Relaxed crystal structures

Ba3Sc2WO9 (P-3m1), relaxed in r2SCAN:
{"group": "P-3m1", "cell": {"a": 5.823, "c": 7.149}, "sites": [["Ba", "1a", 0, 0, 0], ["Ba", "2d", "1/3", "2/3", 0.3243], ["Sc", "2d", "1/3", "2/3", 0.8431], ["W", "1b", 0, 0, 0.5], ["O", "3e", 0.5, 0, 0], ["O", "6i", 0.157, 0.843, 0.6546]]}
